Relaxed structures: P6/mmm BaAg5(0001) on P63mc CdS(11-20)

5 cells of BaAg5(0001) on 3 of CdS(11-20), with [1-100] along [1-101]; the film is strained by +3.3% and −3.9% in the plane and +0.6% along its normal. The learned potential PET-MAD placed the film on the substrate, for up to three pairs of terminations. DFT then relaxed up to 6 Å on each side of the interface, with the rest of the substrate held and the rest of the film rigid, and the same atoms of each slab alone.

The strained slab of P6/mmm BaAg5(0001) alone (75 Ag and 15 Ba atoms), relaxed in r2SCAN+rVV10:
90
Lattice="6.7608 7.1867 0 -13.5215 7.1867 0 0 0 26.88" pbc="T T F"
Ba -11.939 7.251 6.893
Ba -2.243 4.149 8.328
Ba -1.354 10.352 8.321
Ba 2.933 5.736 8.438
Ba -6.524 8.768 8.441
Ag 0.869 2.865 8.53
Ag -0.317 7.105 8.533
Ag -3.276 7.399 8.535
Ag -4.462 11.637 8.53
Ag -1.148 0.805 8.632
Ag -5.383 5.291 8.567
Ag -9.208 6.51 8.633
Ag 1.787 9.21 8.568
Ag -9.915 9.322 8.627
Ag -7.198 12.368 8.629
Ag 0.234 5.11 10.746
Ag -7.217 5.831 10.71
Ag 3.626 8.668 10.711
Ag -3.825 9.388 10.746
Ag -8.556 10.844 10.71
Ag -0.485 2.307 10.881
Ag 2.266 3.06 10.897
Ag -5.175 3.657 10.85
Ag -4.54 6.587 10.865
Ag -1.795 7.247 10.875
Ag 0.95 7.91 10.865
Ag -5.856 11.441 10.899
Ag -3.105 12.191 10.88
Ag 5.558 6.5 10.965
Ag -9.147 8.002 10.965
Ba -11.935 7.248 12.911
Ag -1.598 1.082 13.12
Ag 0.666 3.417 13.142
Ba -2.489 4.398 13.065
Ag -5.66 5.371 13.101
Ba 2.936 5.816 13.123
Ag -8.751 6.227 13.119
Ag -0.211 6.778 13.127
Ag -3.379 7.719 13.126
Ba -6.525 8.684 13.124
Ag 2.069 9.128 13.1
Ag -9.663 9.716 13.124
Ba -1.101 10.1 13.062
Ag -4.254 11.08 13.143
Ag -7.449 11.97 13.123
Ag -0.447 2.223 15.409
Ag 2.261 2.938 15.409
Ag -5.169 3.655 15.409
Ag 0.24 5.092 15.409
Ag -7.204 5.813 15.409
Ag -4.503 6.535 15.409
Ag 5.649 6.529 15.409
Ag -1.795 7.25 15.409
Ag -9.225 7.967 15.409
Ag 0.906 7.972 15.409
Ag 3.613 8.687 15.409
Ag -3.817 9.404 15.409
Ag -8.56 10.847 15.409
Ag -5.852 11.562 15.409
Ag -3.151 12.284 15.409
Ag -1.575 1.061 17.672
Ag 0.695 3.384 17.672
Ag -5.632 5.373 17.672
Ag -8.77 6.259 17.672
Ag -0.223 6.81 17.672
Ag -3.361 7.696 17.672
Ag 2.047 9.134 17.672
Ag -9.688 9.685 17.672
Ag -4.28 11.122 17.672
Ag -7.418 12.008 17.672
Ba -2.469 4.377 17.811
Ba 2.94 5.814 17.811
Ba -11.934 7.251 17.811
Ba -6.525 8.689 17.811
Ba -1.117 10.126 17.811
Ag 2.259 2.942 19.947
Ag -5.18 3.66 19.885
Ag 0.229 5.097 19.885
Ag -7.206 5.817 19.947
Ag 5.638 6.535 19.885
Ag -1.797 7.254 19.947
Ag -9.236 7.972 19.885
Ag 3.611 8.692 19.947
Ag -3.828 9.409 19.885
Ag -5.854 11.566 19.947
Ag -0.445 2.22 19.95
Ag -4.502 6.532 19.95
Ag 0.907 7.969 19.95
Ag -8.558 10.844 19.95
Ag -3.149 12.281 19.95

The interface (75 Ag, 15 Ba, 54 Cd and 54 S atoms), relaxed in r2SCAN+rVV10:
198
Lattice="6.7608 7.1867 0 -13.5215 7.1867 0 0 0 44.8" pbc="T T F"
S 0.743 2.268 7.224
S -2.638 4.918 7.228
S 4.123 4.918 7.228
S -6.018 9.455 7.224
S 0.743 9.455 7.224
S -2.638 12.104 7.228
Cd -3.713 2.802 7.843
Cd -7.093 4.382 7.842
Cd -0.332 4.382 7.842
Cd -10.474 9.989 7.843
Cd -3.713 9.989 7.843
Cd -7.093 11.569 7.842
Cd -0.008 1.165 9.345
Cd -10.15 6.02 9.349
Cd -3.39 6.02 9.349
Cd 3.371 6.02 9.349
Cd -6.769 8.352 9.345
Cd -0.008 8.352 9.345
S -5.955 5.948 9.445
S 0.806 5.948 9.445
S -9.335 8.425 9.446
S -2.574 8.425 9.446
S 4.187 8.425 9.446
S -5.955 13.135 9.445
Cd -3.404 2.417 11.539
S 0.809 2.373 11.467
Cd -6.784 4.767 11.539
S -2.571 4.813 11.468
Cd -0.023 4.767 11.539
S 4.19 4.813 11.468
Cd -10.165 9.604 11.539
S -5.952 9.56 11.467
Cd -3.404 9.604 11.539
S 0.809 9.56 11.467
Cd -6.784 11.954 11.539
S -2.571 11.999 11.468
Cd 0.003 1.198 13.564
Cd -10.138 5.989 13.564
S -5.918 5.989 13.564
Cd -3.378 5.989 13.564
S 0.842 5.989 13.564
Cd 3.383 5.989 13.564
S -9.299 8.385 13.564
Cd -6.758 8.385 13.564
S -2.538 8.384 13.564
Cd 0.003 8.385 13.564
S 4.223 8.385 13.564
S -5.918 13.176 13.564
Cd -3.378 2.396 15.639
S 0.842 2.396 15.639
Cd -6.758 4.791 15.639
S -2.538 4.791 15.639
Cd 0.003 4.791 15.639
S 4.223 4.791 15.639
Cd -10.138 9.582 15.639
S -5.918 9.582 15.639
Cd -3.378 9.582 15.639
S 0.842 9.582 15.639
Cd -6.758 11.978 15.639
S -2.538 11.978 15.639
Cd 0.003 1.198 17.713
Cd -10.138 5.989 17.713
S -5.918 5.989 17.713
Cd -3.378 5.989 17.713
S 0.842 5.989 17.713
Cd 3.383 5.989 17.713
S -9.299 8.385 17.713
Cd -6.758 8.385 17.713
S -2.538 8.384 17.713
Cd 0.003 8.385 17.713
S 4.223 8.385 17.713
S -5.918 13.176 17.713
Cd -3.459 2.408 19.729
S 0.859 2.444 19.734
Cd -6.792 4.766 19.741
S -2.528 4.755 19.73
Cd 0.011 4.833 19.816
S 4.213 4.797 19.815
Cd -10.131 9.59 19.759
S -5.93 9.563 19.804
Cd -3.377 9.597 19.79
Cd -6.771 11.95 19.758
S -2.559 11.993 19.781
S 0.782 9.563 19.853
Cd -0.016 1.218 21.748
Cd -3.374 6.064 21.695
S 4.21 8.335 21.732
S -5.92 6.014 21.786
S -5.878 13.226 21.777
Cd -10.091 5.947 21.923
S 0.808 6.019 21.888
Cd 3.327 5.966 21.901
S -9.357 8.392 21.873
Cd -6.812 8.403 21.887
S -2.518 8.416 21.852
Cd 0.027 8.419 22.028
Cd -10.358 9.781 23.689
Cd -3.18 2.385 23.781
S 0.565 2.583 23.794
Cd -6.566 4.64 23.759
S -2.58 4.889 23.784
S -2.446 11.773 23.832
Cd -6.757 12.195 23.853
S -5.984 9.548 23.971
S 4.181 4.967 24.087
Cd -3.471 9.052 24.144
Cd -0.007 5.11 24.181
S 0.951 9.438 24.227
Ag -1.032 1.61 25.823
Ag -2.466 6.829 25.813
Ag 0.32 7.272 25.925
Ag -7.064 8.09 25.944
Ag 2.254 5.189 25.993
Ag -5.106 5.982 25.961
Ag 3.06 7.979 26.021
Ag -3.806 11.792 25.988
Ag 1.72 2.17 26.109
Ag -7.865 5.339 26.084
Ag -5.856 13.799 26.07
Ag -2.988 3.885 26.162
Ag -1.687 9.527 26.155
Ag -9.121 10.043 26.177
Ag -6.453 10.919 26.224
Ba -5.712 3.113 27.942
Ba 5.053 5.884 27.956
Ba -0.338 4.515 28.103
Ba -4.34 8.809 28.051
Ag -2.539 2.03 28.243
Ba -9.862 7.402 28.196
Ag 0.437 1.165 28.314
Ag 2.761 3.537 28.321
Ag -3.468 5.588 28.278
Ag -6.673 6.461 28.296
Ag 1.883 6.924 28.298
Ag -1.191 7.757 28.279
Ag -2.178 11.272 28.326
Ag -7.519 9.674 28.403
Ag -5.236 12.107 28.362
Ag -3.057 3.779 30.532
Ag -5.063 5.936 30.549
Ag -1.672 9.531 30.546
Ag -1.04 1.622 30.591
Ag 1.669 2.347 30.588
Ag -7.749 5.211 30.577
Ag 2.363 5.228 30.574
Ag -2.36 6.672 30.586
Ag 0.341 7.379 30.584
Ag -7.078 8.075 30.63
Ag 3.048 8.097 30.55
Ag -9.147 10.256 30.58
Ag -6.429 10.98 30.6
Ag -3.708 11.687 30.619
Ag -5.784 13.843 30.568
Ag 0.567 1.193 32.87
Ag -2.577 2.107 32.871
Ba -5.737 3.089 32.872
Ag 2.831 3.545 32.871
Ba -0.329 4.526 32.872
Ag -3.49 5.505 32.87
Ba 5.08 5.964 32.872
Ag -6.634 6.419 32.871
Ag 1.919 6.942 32.87
Ba -9.794 7.401 32.872
Ag -1.225 7.857 32.871
Ba -4.385 8.838 32.872
Ag -7.546 9.817 32.87
Ag -2.138 11.254 32.87
Ag -5.282 12.169 32.871
Ag -1.003 1.653 35.136
Ag 1.7 2.366 35.134
Ag -7.765 5.241 35.134
Ag -5.059 5.965 35.136
Ag -2.356 6.678 35.134
Ag 0.349 7.402 35.136
Ag 3.052 8.115 35.134
Ag -9.116 10.277 35.136
Ag -6.413 10.99 35.134
Ag -3.707 11.714 35.136
Ag -3.033 3.81 35.204
Ag 2.376 5.247 35.204
Ag -12.498 6.684 35.204
Ag -7.089 8.122 35.204
Ag -1.681 9.559 35.204
Ag -2.55 1.992 37.439
Ag 2.858 3.429 37.439
Ag -6.607 6.304 37.439
Ag -1.198 7.741 37.439
Ag -5.255 12.053 37.439
Ag 0.53 1.33 37.453
Ag -3.527 5.642 37.453
Ag 1.882 7.08 37.453
Ag -7.583 9.954 37.453
Ag -2.175 11.392 37.453
Ba -5.742 3.097 37.619
Ba -0.333 4.534 37.619
Ba 5.075 5.972 37.619
Ba -9.798 7.409 37.619
Ba -4.39 8.846 37.619

The strained slab of P6/mmm BaAg5(0001) alone (75 Ag and 15 Ba atoms), relaxed in r2SCAN+rVV10:
90
Lattice="6.7608 7.1867 0 -13.5215 7.1867 0 0 0 25.6" pbc="T T F"
Ag -1.021 1.631 7.024
Ag 1.683 2.351 7.02
Ag -7.782 5.226 7.02
Ag -5.077 5.943 7.024
Ag -2.374 6.663 7.02
Ag 0.331 7.381 7.024
Ag 3.035 8.1 7.02
Ag -9.134 10.255 7.024
Ag -6.43 10.975 7.02
Ag -3.725 11.693 7.024
Ag -3.049 3.787 7.083
Ag 2.36 5.225 7.083
Ag -12.514 6.662 7.083
Ag -7.105 8.099 7.083
Ag -1.696 9.537 7.083
Ba -5.753 3.069 9.079
Ba -0.345 4.506 9.079
Ba 5.064 5.943 9.079
Ba -9.81 7.381 9.079
Ba -4.401 8.818 9.079
Ag 0.552 1.18 9.294
Ag -2.594 2.082 9.294
Ag 2.815 3.519 9.294
Ag -3.504 5.492 9.294
Ag -6.65 6.394 9.294
Ag 1.904 6.929 9.294
Ag -1.242 7.831 9.294
Ag -7.561 9.804 9.294
Ag -2.152 11.241 9.294
Ag -5.298 12.143 9.294
Ag -1.019 1.63 11.548
Ag -3.047 3.786 11.533
Ag 2.362 5.224 11.533
Ag -5.075 5.942 11.548
Ag -12.512 6.661 11.533
Ag 0.333 7.38 11.548
Ag -7.103 8.098 11.533
Ag -1.695 9.536 11.533
Ag -9.132 10.254 11.548
Ag -3.723 11.692 11.548
Ag 1.685 2.349 11.553
Ag -7.78 5.224 11.553
Ag -2.372 6.661 11.553
Ag 3.037 8.099 11.553
Ag -6.428 10.973 11.553
Ag 0.555 1.172 13.837
Ag -2.589 2.086 13.838
Ba -5.749 3.068 13.838
Ag 2.819 3.524 13.838
Ba -0.341 4.505 13.838
Ag -3.502 5.484 13.837
Ba 5.068 5.943 13.838
Ag -6.646 6.398 13.838
Ag 1.907 6.921 13.837
Ba -9.806 7.38 13.838
Ag -1.237 7.836 13.838
Ba -4.397 8.817 13.838
Ag -7.559 9.796 13.837
Ag -2.15 11.233 13.837
Ag -5.294 12.148 13.838
Ag -1.015 1.632 16.102
Ag 1.688 2.345 16.1
Ag -7.777 5.22 16.1
Ag -5.071 5.944 16.102
Ag -2.368 6.657 16.1
Ag 0.337 7.381 16.102
Ag 3.04 8.094 16.1
Ag -9.128 10.256 16.102
Ag -6.425 10.969 16.1
Ag -3.719 11.693 16.102
Ag -3.045 3.789 16.17
Ag 2.364 5.226 16.17
Ag -12.51 6.663 16.17
Ag -7.102 8.101 16.17
Ag -1.693 9.538 16.17
Ag 0.518 1.309 18.42
Ag -2.563 1.971 18.405
Ag 2.846 3.408 18.405
Ag -3.539 5.621 18.42
Ag -6.619 6.283 18.405
Ag 1.87 7.059 18.42
Ag -1.21 7.72 18.405
Ag -7.595 9.933 18.42
Ag -2.187 11.371 18.42
Ag -5.267 12.032 18.405
Ba -5.754 3.076 18.586
Ba -0.345 4.513 18.586
Ba 5.063 5.951 18.586
Ba -9.811 7.388 18.586
Ba -4.402 8.825 18.586
